Relaxed surfaces of Mg3B2O6 (Pnnm)

Miller indices refer to the conventional cell with roughly a = 4.5 Å, b = 5.4 Å, c = 8.4 Å. A slab's termination, or an adsorbate's site, needn't be the most stable one. Unless it was free, the lattice is the bulk crystal's, which may come from another functional.

A (011) slab (12 B, 18 Mg and 36 O atoms), relaxed in r2SCAN:
66
Lattice="4.499 0 0 0 9.9893 0 0 0 26.5133" pbc="T T F"
O 3.415 1.888 7.241
O 1.547 3.433 7.241
O 3.333 6.883 7.241
O 0.703 8.428 7.241
B 2.134 2.222 7.525
B 0.115 7.217 7.525
Mg 4.447 0.228 7.555
Mg 2.302 5.223 7.555
O 1.351 1.361 8.339
O 0.899 6.356 8.339
Mg 0.059 2.971 8.602
Mg 2.191 7.966 8.602
O 3.255 4.515 9.094
O 3.494 9.51 9.094
B 2.513 3.645 9.901
B 4.235 8.639 9.901
Mg 2.211 0.72 10.149
Mg 0.038 5.715 10.149
O 1.182 3.85 10.166
O 1.068 8.844 10.166
O 3.195 2.497 10.254
O 3.553 7.492 10.254
O 0.904 1.209 11.698
O 1.345 6.203 11.698
Mg 0.015 3.041 11.823
O 3.379 4.879 11.814
Mg 2.235 8.036 11.823
O 3.37 9.874 11.814
B 0.201 0.073 12.101
B 2.049 5.068 12.101
O 1.346 4.235 12.965
O 0.904 9.23 12.965
Mg 2.249 0.821 13.257
Mg 0 5.816 13.257
O 3.595 2.401 13.549
O 3.153 7.396 13.549
B 4.298 1.569 14.412
B 2.45 6.563 14.412
O 1.129 1.757 14.7
Mg 2.264 3.596 14.69
O 1.12 6.752 14.7
Mg 4.484 8.59 14.69
O 3.595 0.433 14.815
O 3.154 5.428 14.815
O 3.431 2.787 16.347
O 0.946 4.139 16.259
O 3.317 7.782 16.347
O 1.304 9.134 16.259
Mg 2.288 0.921 16.364
Mg 4.461 5.916 16.364
B 0.263 2.992 16.612
B 1.986 7.987 16.612
O 1.005 2.121 17.419
O 1.244 7.116 17.419
Mg 2.308 3.665 17.912
Mg 4.44 8.66 17.912
O 3.148 0.281 18.174
O 3.6 5.275 18.174
Mg 0.052 1.414 18.958
B 4.384 4.414 18.988
Mg 2.197 6.409 18.958
B 2.365 9.409 18.988
O 3.796 3.204 19.273
O 1.166 4.748 19.272
O 2.952 8.198 19.273
O 1.084 9.743 19.272
